Relaxed structures: P3121 GeO2(10-10) on Pca21 Bi2MoO6(120)

4 cells of GeO2(10-10) on 1 of Bi2MoO6(120), with [0001] along [001]; the film is strained by −0.9% and −3.1% in the plane and +2.1% along its normal. The learned potential PET-MAD placed the film on the substrate, for up to three pairs of terminations. DFT then relaxed up to 6 Å on each side of the interface, with the rest of the substrate held and the rest of the film rigid, and the same atoms of each slab alone.

The strained slab of P3121 GeO2(10-10) alone (60 Ge and 120 O atoms), relaxed in r2SCAN+rVV10:
180
Lattice="5.4732 0 0 0 19.5393 0 0 0 35.84" pbc="T T F"
O 2.642 3.402 6.863
O 2.641 13.173 6.863
O 0.233 1.474 7.122
O 0.825 8.627 7.124
O 0.232 11.245 7.123
O 0.826 18.397 7.124
O 3.78 8.186 7.368
O 3.78 17.955 7.369
Ge 1.859 1.944 7.516
Ge 1.858 11.714 7.517
Ge 4.821 9.655 7.647
Ge 4.821 19.424 7.646
O 3.083 0.8 7.8
O 2.066 6.044 7.798
O 3.083 10.57 7.801
O 2.065 15.813 7.801
Ge 2.156 7.852 7.935
Ge 2.156 17.621 7.936
Ge 2.766 4.536 8.214
Ge 2.766 14.305 8.215
O 4.365 4.673 8.967
O 4.365 14.442 8.967
O 1.499 3.382 9.073
O 1.499 13.15 9.073
O 5.094 0.059 9.362
O 5.094 9.829 9.363
O 1.853 7.982 9.688
O 1.854 17.752 9.689
Ge 0.021 3.839 10.057
Ge 0.021 13.608 10.057
Ge 0.311 8.561 10.282
Ge 0.311 18.331 10.282
O 4.513 2.498 10.557
O 4.619 7.278 10.554
O 4.513 12.268 10.557
O 4.619 17.047 10.553
O 0.823 4.614 11.424
O 0.823 14.384 11.424
O 0.674 9.423 11.746
O 0.674 19.192 11.746
O 3.503 0.243 11.851
O 3.548 5.109 11.898
O 3.504 10.012 11.852
O 3.548 14.878 11.898
Ge 4.022 1.88 12.107
Ge 4.017 6.783 12.103
Ge 4.022 11.65 12.107
Ge 4.017 16.552 12.103
Ge 2.153 4.326 12.601
Ge 2.153 9.211 12.601
Ge 2.153 14.096 12.601
Ge 2.153 18.981 12.601
O 2.61 2.665 12.824
O 2.61 7.549 12.824
O 2.61 12.434 12.824
O 2.61 17.319 12.824
O 5.364 2.107 13.188
O 5.364 6.992 13.188
O 5.364 11.877 13.188
O 5.364 16.762 13.188
O 1.699 0.065 14.158
O 1.699 4.949 14.158
O 1.699 9.834 14.158
O 1.699 14.719 14.158
Ge 0.338 1.091 14.529
Ge 0.338 5.976 14.529
Ge 0.338 10.861 14.529
Ge 0.338 15.745 14.529
O 4.448 0.061 14.899
O 4.448 4.946 14.899
O 4.448 9.831 14.899
O 4.448 14.716 14.899
O 0.806 2.095 15.867
O 0.806 6.98 15.867
O 0.806 11.865 15.867
O 0.806 16.75 15.867
O 3.535 2.673 16.238
O 3.535 7.558 16.238
O 3.535 12.443 16.238
O 3.535 17.328 16.238
Ge 4.003 4.331 16.465
Ge 4.003 9.216 16.465
Ge 4.003 14.1 16.465
Ge 4.003 18.985 16.465
Ge 2.153 1.884 16.957
Ge 2.153 6.768 16.957
Ge 2.153 11.653 16.957
Ge 2.153 16.538 16.957
O 2.61 0.222 17.18
O 2.61 5.107 17.18
O 2.61 9.992 17.18
O 2.61 14.877 17.18
O 5.364 4.55 17.544
O 5.364 9.435 17.544
O 5.364 14.319 17.544
O 5.364 19.204 17.544
O 1.699 2.507 18.514
O 1.699 7.392 18.514
O 1.699 12.277 18.514
O 1.699 17.162 18.514
Ge 0.338 3.533 18.885
Ge 0.338 8.418 18.885
Ge 0.338 13.303 18.885
Ge 0.338 18.188 18.885
O 4.448 2.504 19.255
O 4.448 7.389 19.255
O 4.448 12.273 19.255
O 4.448 17.158 19.255
O 0.806 4.538 20.224
O 0.806 9.422 20.224
O 0.806 14.307 20.224
O 0.806 19.192 20.224
O 3.535 0.231 20.594
O 3.535 5.116 20.594
O 3.535 10.001 20.594
O 3.535 14.885 20.594
Ge 4.003 1.888 20.821
Ge 4.003 6.773 20.821
Ge 4.003 11.658 20.821
Ge 4.003 16.543 20.821
Ge 2.153 4.326 21.314
Ge 2.153 9.211 21.314
Ge 2.153 14.096 21.314
Ge 2.153 18.981 21.314
O 2.61 2.665 21.536
O 2.61 7.549 21.536
O 2.61 12.434 21.536
O 2.61 17.319 21.536
O 5.364 2.107 21.9
O 5.364 6.992 21.9
O 5.364 11.877 21.9
O 5.364 16.762 21.9
O 1.705 0.067 22.871
O 1.705 4.952 22.871
O 1.705 9.837 22.871
O 1.705 14.722 22.871
Ge 0.371 1.124 23.249
Ge 0.371 6.009 23.249
Ge 0.371 10.893 23.249
Ge 0.371 15.778 23.249
O 4.477 0.131 23.701
O 4.477 5.016 23.701
O 4.477 9.901 23.701
O 4.477 14.786 23.701
O 0.852 2.215 24.518
O 0.852 7.1 24.518
O 0.852 11.985 24.518
O 0.852 16.869 24.518
O 3.602 2.742 25.216
O 3.602 7.627 25.216
O 3.602 12.512 25.216
O 3.602 17.397 25.216
Ge 3.992 4.445 25.265
Ge 3.992 9.33 25.265
Ge 3.992 14.215 25.265
Ge 3.992 19.099 25.265
Ge 2.105 1.986 25.71
Ge 2.105 6.87 25.71
Ge 2.105 11.755 25.71
Ge 2.105 16.64 25.71
O 2.544 0.312 25.87
O 2.544 5.196 25.87
O 2.544 10.081 25.87
O 2.544 14.966 25.87
O 5.325 4.62 26.395
O 5.325 9.505 26.395
O 5.325 14.389 26.395
O 5.325 19.274 26.395
O 1.536 2.539 27.258
O 1.536 7.424 27.258
O 1.536 12.309 27.258
O 1.536 17.194 27.258
Ge 0.111 3.439 27.675
Ge 0.111 8.324 27.675
Ge 0.111 13.208 27.675
Ge 0.111 18.093 27.675
O 4.661 3.211 28.983
O 4.661 8.096 28.983
O 4.661 12.981 28.983
O 4.661 17.866 28.983

The interface (32 Bi, 60 Ge, 16 Mo and 216 O atoms), relaxed in r2SCAN+rVV10:
324
Lattice="5.4732 0 0 0 19.5393 0 0 0 56" pbc="T T F"
O 0.053 4.756 7.492
O 3.949 7.05 7.685
Bi 0.393 9.632 8.157
Mo 5.235 6.16 8.425
O 0.997 7.616 8.404
Bi 0.252 2.236 9.381
O 0.563 13.895 9.365
O 3.712 3.267 9.636
O 1.814 5.393 9.577
O 1.804 10.002 9.571
O 4.542 9.585 9.741
O 1.604 0.465 9.809
O 4.474 0.601 9.894
O 4.536 5.757 10.05
Bi 2.831 8.184 10.146
Bi 0.222 18.354 10.158
O 3.888 15.178 10.457
Mo 2.758 4.421 10.66
Mo 5.296 14.213 10.863
O 1.367 3.258 11.156
Bi 2.857 0.572 11.606
O 1.827 13.014 11.6
Bi 5.406 10.252 11.713
O 4.615 12.747 11.723
O 1.493 8.42 11.944
O 1.609 18.23 11.857
O 4.365 18.286 11.874
O 0.664 15.398 12.024
O 2.952 5.499 12.101
O 4.227 8.393 12.063
O 4.144 3.149 12.177
O 0.559 1.127 12.438
Bi 0.072 6.602 12.538
O 3.229 10.775 12.493
Bi 2.798 16.29 12.455
Mo 2.772 12.544 12.95
Mo 0.07 2.737 13.151
O 3.346 14.204 13.6
O 0.607 4.431 13.662
Bi 2.738 8.821 13.764
Bi 0.043 18.538 13.752
O 0.512 9.777 14.1
O 1.467 12.21 14.137
O 3.339 19.484 14.142
O 2.032 2.37 14.207
O 1.545 6.947 14.226
O 4.35 16.717 14.239
O 4.282 6.89 14.309
O 1.613 16.672 14.304
O 4.769 2.103 14.602
Bi 2.755 5.149 14.585
Bi 0.076 14.911 14.603
O 4.203 11.834 14.693
Mo 2.839 1.269 15.345
Mo 0.102 11.001 15.434
O 1.467 0.436 16.086
Bi 0.018 7.121 16.194
O 2.032 10.167 16.177
Bi 2.813 16.898 16.177
O 1.545 5.38 16.47
O 1.613 15.092 16.54
O 4.35 15.137 16.475
O 4.203 0.06 16.642
O 4.282 5.323 16.554
O 4.769 9.899 16.572
O 0.602 12.325 16.637
O 3.249 2.493 16.679
O 0.602 17.612 16.91
Bi 0.018 3.487 17.04
O 3.249 7.827 16.983
Bi 2.813 13.271 17.027
Mo 2.839 9.52 17.622
Mo 0.102 19.221 17.691
O 0.512 1.376 18.33
Bi 2.755 5.715 18.273
Bi 0.076 15.471 18.286
O 3.339 11.13 18.404
O 0.512 6.71 18.634
O 1.467 9.142 18.671
O 3.339 16.417 18.676
O 2.032 18.842 18.741
O 4.282 3.823 18.843
O 1.545 3.879 18.76
O 1.613 13.605 18.838
O 4.35 13.649 18.773
Bi 2.755 2.081 19.119
Bi 0.076 11.844 19.137
O 4.769 18.575 19.137
O 4.203 8.766 19.227
Mo 2.839 17.741 19.879
Mo 0.102 7.933 19.968
O 1.467 16.908 20.62
Bi 0.018 4.054 20.728
O 2.032 7.099 20.711
Bi 2.813 13.831 20.711
O 1.545 2.312 21.004
O 4.35 12.069 21.009
O 4.285 2.245 21.103
O 4.758 6.836 21.096
O 0.618 9.261 21.145
O 1.612 12.042 21.1
O 4.203 16.428 21.224
O 3.281 18.932 21.221
O 3.204 4.747 21.51
Bi 5.469 0.409 21.587
Bi 2.748 10.121 21.585
O 0.78 14.586 21.749
Mo 2.818 6.444 22.147
Mo 0.041 16.156 22.383
Bi 2.708 2.658 22.797
Bi 0.116 12.344 22.805
O 3.271 8.091 22.92
O 0.535 17.853 22.85
O 0.603 3.724 23.055
O 1.437 6.135 23.187
O 1.51 10.518 23.338
O 4.296 0.674 23.421
O 1.508 0.806 23.367
O 4.301 10.586 23.371
O 3.327 13.33 23.584
O 4.167 5.717 23.703
Bi 2.669 18.459 23.716
Bi 5.43 8.753 23.847
O 4.673 15.609 23.791
O 2.012 15.87 23.971
Mo 0.065 4.87 24.439
Mo 2.807 14.539 24.805
O 2.095 4.138 25.118
Bi 5.413 0.794 25.232
Bi 2.79 10.698 25.215
O 4.721 3.573 25.321
O 1.505 13.674 25.502
O 1.361 18.656 25.497
O 0.522 6.154 25.635
O 1.46 9.006 25.601
O 4.121 9.033 25.592
Bi 2.638 7.268 25.835
O 4.077 18.692 25.758
O 3.058 1.739 26.141
O 3.899 14.861 26.359
Mo 2.801 3.436 26.554
Bi 2.586 18.867 27.202
O 3.904 4.75 27.302
O 1.354 3.502 27.597
O 2.63 11.074 27.556
O 2.534 16.84 27.802
Ge 3.759 15.636 27.933
O 2.763 7.215 27.998
Ge 3.835 5.97 28.549
O 5.252 16.386 28.53
Ge 3.826 10.681 28.61
O 0.158 1.501 28.749
O 5.326 11.512 28.685
O 3.123 2.369 28.775
O 5.447 6.629 28.794
O 3.393 14.409 29.179
Ge 1.435 2.58 29.329
Ge 4.232 1.462 29.793
O 3.669 9.454 29.813
O 3.621 19.349 29.893
O 3.516 4.994 29.957
O 0.772 13.8 30.035
O 0.845 18.59 29.963
O 0.844 8.966 30.131
Ge 0.293 16.929 30.1
O 0.91 4.024 30.177
Ge 0.447 12.124 30.224
Ge 0.313 7.319 30.338
Ge 2.277 14.582 30.509
O 1.962 11.397 30.709
Ge 2.248 9.672 30.84
O 1.727 16.2 30.797
O 1.797 1.576 30.878
Ge 2.101 19.408 30.854
Ge 2.132 4.95 31.004
O 1.548 6.557 31.311
O 4.316 7.22 31.282
O 4.475 16.774 31.286
O 4.58 2.103 31.366
O 4.665 11.791 31.393
O 2.829 13.931 32.037
O 2.577 18.738 32.386
O 2.706 4.221 32.465
O 2.673 9.226 32.456
Ge 4.103 12.897 32.63
Ge 4.038 17.794 32.635
Ge 4.074 3.146 32.65
Ge 4.012 8.119 32.72
O 5.441 4.17 33.027
O 5.439 9.065 33.032
O 5.461 13.914 33.036
O 5.378 18.852 33.02
O 3.612 2.137 33.991
O 3.612 7.022 33.991
O 3.612 11.906 33.991
O 3.612 16.791 33.991
O 0.883 1.559 34.362
O 0.883 6.444 34.362
O 0.883 11.328 34.362
O 0.883 16.213 34.362
Ge 0.414 4.786 34.589
Ge 0.414 9.671 34.589
Ge 0.414 14.556 34.589
Ge 0.414 19.441 34.589
Ge 2.265 2.348 35.081
Ge 2.265 7.233 35.081
Ge 2.265 12.118 35.081
Ge 2.265 17.003 35.081
O 1.807 4.01 35.304
O 1.807 8.895 35.304
O 1.807 13.779 35.304
O 1.807 18.664 35.304
O 4.527 4.567 35.668
O 4.527 9.452 35.668
O 4.527 14.337 35.668
O 4.527 19.221 35.668
O 2.719 1.725 36.638
O 2.719 6.61 36.638
O 2.719 11.495 36.638
O 2.719 16.379 36.638
Ge 4.08 0.699 37.009
Ge 4.08 5.584 37.009
Ge 4.08 10.468 37.009
Ge 4.08 15.353 37.009
O 5.443 1.728 37.379
O 5.443 6.613 37.379
O 5.443 11.498 37.379
O 5.443 16.383 37.379
O 3.612 4.579 38.347
O 3.612 9.464 38.347
O 3.612 14.349 38.347
O 3.612 19.234 38.347
O 0.883 4.001 38.718
O 0.883 8.886 38.718
O 0.883 13.771 38.718
O 0.883 18.655 38.718
Ge 0.414 2.344 38.945
Ge 0.414 7.228 38.945
Ge 0.414 12.113 38.945
Ge 0.414 16.998 38.945
Ge 2.265 4.791 39.437
Ge 2.265 9.675 39.437
Ge 2.265 14.56 39.437
Ge 2.265 19.445 39.437
O 1.807 1.567 39.66
O 1.807 6.452 39.66
O 1.807 11.337 39.66
O 1.807 16.222 39.66
O 4.527 2.125 40.024
O 4.527 7.009 40.024
O 4.527 11.894 40.024
O 4.527 16.779 40.024
O 2.719 4.167 40.994
O 2.719 9.052 40.994
O 2.719 13.937 40.994
O 2.719 18.822 40.994
Ge 4.08 3.141 41.365
Ge 4.08 8.026 41.365
Ge 4.08 12.911 41.365
Ge 4.08 17.796 41.365
O 5.443 4.171 41.735
O 5.443 9.056 41.735
O 5.443 13.94 41.735
O 5.443 18.825 41.735
O 3.612 2.137 42.704
O 3.612 7.022 42.704
O 3.612 11.906 42.704
O 3.612 16.791 42.704
O 0.883 1.559 43.074
O 0.883 6.444 43.074
O 0.883 11.328 43.074
O 0.883 16.213 43.074
Ge 0.414 4.786 43.301
Ge 0.414 9.671 43.301
Ge 0.414 14.556 43.301
Ge 0.414 19.441 43.301
Ge 2.282 2.339 43.792
Ge 2.282 7.224 43.792
Ge 2.282 12.109 43.792
Ge 2.282 16.994 43.792
O 1.832 4.006 43.972
O 1.832 8.89 43.972
O 1.832 13.775 43.972
O 1.832 18.66 43.972
O 4.591 4.53 44.482
O 4.591 9.415 44.482
O 4.591 14.3 44.482
O 4.591 19.184 44.482
O 2.917 1.796 45.292
O 2.917 6.681 45.292
O 2.917 11.566 45.292
O 2.917 16.45 45.292
Ge 4.076 0.615 45.883
Ge 4.076 5.5 45.883
Ge 4.076 10.385 45.883
Ge 4.076 15.27 45.883
O 0.479 1.244 46.046
O 0.479 6.129 46.046
O 0.479 11.014 46.046
O 0.479 15.899 46.046
O 2.944 4.284 46.622
O 2.944 9.169 46.622
O 2.944 14.054 46.622
O 2.944 18.939 46.622
Ge 1.547 0.191 47.161
Ge 1.547 5.075 47.161
Ge 1.547 9.96 47.161
Ge 1.547 14.845 47.161
O 0.254 3.945 47.545
O 0.254 8.83 47.545
O 0.254 13.715 47.545
O 0.254 18.599 47.545
O 4.002 1.527 47.558
Ge 0.071 2.248 47.598
O 4.002 6.412 47.558
Ge 0.071 7.133 47.598
O 4.002 11.297 47.558
Ge 0.071 12.018 47.598
O 4.002 16.182 47.558
Ge 0.071 16.903 47.598
O 1.379 1.411 48.436
O 1.379 6.295 48.436
O 1.379 11.18 48.436
O 1.379 16.065 48.436

The strained slab of P3121 GeO2(10-10) alone (60 Ge and 120 O atoms), relaxed in r2SCAN+rVV10:
180
Lattice="5.4732 0 0 0 19.5393 0 0 0 35.84" pbc="T T F"
O 5.08 10.128 7.104
O 5.338 0.217 7.157
O 4.554 5.864 7.486
Ge 0.407 10.149 8.508
Ge 0.585 0.47 8.582
Ge 0.183 5.579 8.636
O 1.88 1.583 8.973
O 1.665 6.434 8.954
O 1.72 11.202 8.964
O 1.94 16.152 9.016
O 4.721 16.732 9.045
O 0.029 4.328 9.89
O 0.049 9.131 9.91
Ge 3.231 16.836 9.946
Ge 0.499 15.924 9.951
O 0.214 19.287 10.135
O 0.006 14.256 10.193
O 2.948 18.505 10.343
O 2.706 3.833 10.42
O 2.71 8.632 10.357
O 2.716 13.44 10.353
Ge 2.272 6.954 10.497
Ge 2.248 11.771 10.516
Ge 2.239 2.167 10.574
Ge 4.178 4.54 11.02
O 3.794 6.246 11.003
Ge 4.167 9.352 10.991
O 3.74 11.04 11.073
Ge 4.254 19.378 11.127
Ge 4.021 14.211 11.192
O 3.656 1.454 11.318
O 3.562 15.888 11.412
O 0.907 16.614 11.53
O 0.881 1.942 11.64
O 1.037 6.667 11.702
O 0.967 11.571 11.685
O 4.635 4.03 12.622
O 4.638 8.762 12.559
O 4.506 13.547 12.716
O 4.66 18.665 12.659
Ge 0.502 17.534 12.945
Ge 0.476 2.937 13.002
Ge 0.531 7.75 12.968
Ge 0.504 12.637 12.978
O 1.882 8.786 13.346
O 1.829 13.713 13.335
O 1.887 3.895 13.354
O 1.894 18.51 13.355
O 0.056 1.865 14.309
O 0.056 6.749 14.309
O 0.056 11.634 14.309
O 0.056 16.519 14.309
O 2.8 1.286 14.68
O 2.8 6.171 14.68
O 2.8 11.056 14.68
O 2.8 15.941 14.68
Ge 2.331 4.514 14.906
Ge 2.331 9.399 14.906
Ge 2.331 14.283 14.906
Ge 2.331 19.168 14.906
Ge 4.182 2.076 15.399
Ge 4.182 6.961 15.399
Ge 4.182 11.846 15.399
Ge 4.182 16.73 15.399
O 3.724 3.738 15.622
O 3.724 8.622 15.622
O 3.724 13.507 15.622
O 3.724 18.392 15.622
O 0.971 4.295 15.986
O 0.971 9.18 15.986
O 0.971 14.064 15.986
O 0.971 18.949 15.986
O 4.636 1.453 16.956
O 4.636 6.338 16.956
O 4.636 11.222 16.956
O 4.636 16.107 16.956
Ge 0.523 0.426 17.326
Ge 0.523 5.311 17.326
Ge 0.523 10.196 17.326
Ge 0.523 15.081 17.326
O 1.887 1.456 17.697
O 1.887 6.341 17.697
O 1.887 11.226 17.697
O 1.887 16.11 17.697
O 0.056 4.307 18.665
O 0.056 9.192 18.665
O 0.056 14.077 18.665
O 0.056 18.961 18.665
O 2.8 3.729 19.036
O 2.8 8.614 19.036
O 2.8 13.498 19.036
O 2.8 18.383 19.036
Ge 2.331 2.071 19.263
Ge 2.331 6.956 19.263
Ge 2.331 11.841 19.263
Ge 2.331 16.726 19.263
Ge 4.182 4.518 19.755
Ge 4.182 9.403 19.755
Ge 4.182 14.288 19.755
Ge 4.182 19.173 19.755
O 3.724 1.295 19.978
O 3.724 6.18 19.978
O 3.724 11.065 19.978
O 3.724 15.95 19.978
O 0.971 1.852 20.342
O 0.971 6.737 20.342
O 0.971 11.622 20.342
O 0.971 16.507 20.342
O 4.636 3.895 21.312
O 4.636 8.78 21.312
O 4.636 13.665 21.312
O 4.636 18.55 21.312
Ge 0.523 2.869 21.683
Ge 0.523 7.754 21.683
Ge 0.523 12.639 21.683
Ge 0.523 17.523 21.683
O 1.887 3.898 22.053
O 1.887 8.783 22.053
O 1.887 13.668 22.053
O 1.887 18.553 22.053
O 0.056 1.865 23.021
O 0.056 6.749 23.021
O 0.056 11.634 23.021
O 0.056 16.519 23.021
O 2.8 1.286 23.392
O 2.8 6.171 23.392
O 2.8 11.056 23.392
O 2.8 15.941 23.392
Ge 2.331 4.514 23.619
Ge 2.331 9.399 23.619
Ge 2.331 14.283 23.619
Ge 2.331 19.168 23.619
Ge 4.199 2.067 24.109
Ge 4.199 6.952 24.109
Ge 4.199 11.836 24.109
Ge 4.199 16.721 24.109
O 3.749 3.733 24.289
O 3.749 8.618 24.289
O 3.749 13.503 24.289
O 3.749 18.388 24.289
O 1.035 4.258 24.799
O 1.035 9.143 24.799
O 1.035 14.027 24.799
O 1.035 18.912 24.799
O 4.834 1.524 25.61
O 4.834 6.409 25.61
O 4.834 11.293 25.61
O 4.834 16.178 25.61
Ge 0.519 0.343 26.2
Ge 0.519 5.228 26.2
Ge 0.519 10.113 26.2
Ge 0.519 14.998 26.2
O 2.396 0.972 26.363
O 2.396 5.857 26.363
O 2.396 10.742 26.363
O 2.396 15.627 26.363
O 4.861 4.012 26.94
O 4.861 8.897 26.94
O 4.861 13.782 26.94
O 4.861 18.666 26.94
Ge 3.464 4.803 27.479
Ge 3.464 9.688 27.479
Ge 3.464 14.573 27.479
Ge 3.464 19.458 27.479
O 0.446 1.255 27.876
Ge 1.988 1.976 27.915
O 2.171 3.673 27.863
O 0.446 6.14 27.876
Ge 1.988 6.861 27.915
O 2.171 8.558 27.863
O 0.446 11.024 27.876
Ge 1.988 11.746 27.915
O 2.171 13.442 27.863
O 0.446 15.909 27.876
Ge 1.988 16.631 27.915
O 2.171 18.327 27.863
O 3.296 1.138 28.753
O 3.296 6.023 28.753
O 3.296 10.908 28.753
O 3.296 15.793 28.753
